Relaxed structures: SnO on MgAl2S4

In the stack, the two sheets are strained by up to about 3% to share a cell.

The stack (Al24Mg12O20S48Sn20), relaxed in r2SCAN+rVV10:
124
Lattice="7.4368 0 0 0 18.9523 0 0 0 29.2618" pbc="T T F"
S 1.859 3.148 7.002
S 5.578 3.148 7.002
S 0 6.308 7.004
S 3.719 6.308 7.004
S 1.859 9.465 7.004
S 5.578 9.465 7.004
S 0 12.625 7.002
S 3.719 12.625 7.002
S 1.859 15.785 7.004
S 5.578 15.785 7.004
S 0 18.941 7.005
S 3.719 18.941 7.005
Al 0 2.106 7.958
Al 3.719 2.106 7.958
Al 1.859 5.265 7.957
Al 5.578 5.265 7.957
Al 0 8.423 7.958
Al 3.719 8.423 7.958
Al 1.859 11.581 7.958
Al 5.578 11.581 7.958
Al 0 14.741 7.958
Al 3.718 14.741 7.958
Al 1.859 17.899 7.959
Al 5.578 17.899 7.959
S 0.001 2.116 10.113
S 3.719 2.116 10.113
S 1.859 5.275 10.111
S 5.578 5.275 10.111
S 0 8.443 10.112
S 3.719 8.443 10.112
S 1.86 11.592 10.112
S 5.578 11.592 10.112
S 0 14.752 10.112
S 3.719 14.752 10.112
S 1.859 17.918 10.114
S 5.578 17.918 10.114
Mg 0 0 11.504
Mg 3.719 0 11.504
Mg 1.86 3.156 11.498
Mg 5.579 3.156 11.498
Mg 0 6.333 11.487
Mg 3.719 6.333 11.487
Mg 1.86 9.476 11.503
Mg 5.578 9.476 11.503
Mg 0.001 12.632 11.497
Mg 3.719 12.632 11.497
Mg 1.86 15.809 11.487
Mg 5.578 15.809 11.487
S 1.859 1.04 12.885
S 5.578 1.04 12.885
S 0.001 4.201 12.879
S 3.719 4.201 12.879
S 1.859 7.357 12.876
S 5.577 7.357 12.876
S 0.001 10.515 12.881
S 3.719 10.515 12.881
S 1.859 13.679 12.878
S 5.578 13.679 12.878
S 0 16.832 12.887
S 3.719 16.832 12.887
Al 1.859 1.054 15.041
Al 5.577 1.054 15.041
Al 0 4.211 15.034
Al 3.719 4.211 15.034
Al 1.858 7.37 15.03
Al 5.577 7.37 15.03
Al 0.001 10.524 15.035
Al 3.719 10.524 15.035
Al 1.859 13.684 15.033
Al 5.577 13.684 15.033
Al 0.001 16.842 15.044
Al 3.719 16.842 15.044
S 3.717 0.01 15.993
S 7.435 0.01 15.993
S 1.861 3.173 15.997
S 5.58 3.173 15.997
S 3.715 6.331 15.976
S 7.434 6.331 15.976
S 1.862 9.483 15.989
S 5.581 9.483 15.989
S 3.716 12.638 15.981
S 7.435 12.638 15.981
S 1.861 15.796 16
S 5.579 15.796 16
Sn 0.307 2.065 19.892
Sn 4.026 2.065 19.892
Sn 0.313 5.85 19.902
Sn 4.031 5.85 19.902
Sn 0.306 9.645 19.893
Sn 4.024 9.645 19.893
Sn 0.312 13.442 19.899
Sn 4.03 13.442 19.899
Sn 0.309 17.226 19.891
Sn 4.027 17.226 19.891
O 0.309 0.169 21.055
O 4.027 0.169 21.055
O 2.168 2.063 21.093
O 5.887 2.063 21.093
O 0.31 3.956 21.063
O 4.029 3.956 21.063
O 2.172 5.855 21.104
O 5.89 5.855 21.104
O 0.31 7.752 21.059
O 4.028 7.752 21.059
O 2.168 9.646 21.093
O 5.886 9.646 21.093
O 0.31 11.54 21.057
O 4.028 11.54 21.057
O 2.171 13.437 21.1
O 5.889 13.437 21.1
O 0.31 15.335 21.062
O 4.028 15.335 21.062
O 2.169 17.226 21.093
O 5.888 17.226 21.093
Sn 2.167 0.168 22.257
Sn 5.885 0.168 22.257
Sn 2.169 3.956 22.264
Sn 5.887 3.956 22.264
Sn 2.168 7.753 22.261
Sn 5.886 7.753 22.261
Sn 2.169 11.541 22.26
Sn 5.887 11.541 22.26
Sn 2.169 15.333 22.262
Sn 5.888 15.333 22.262
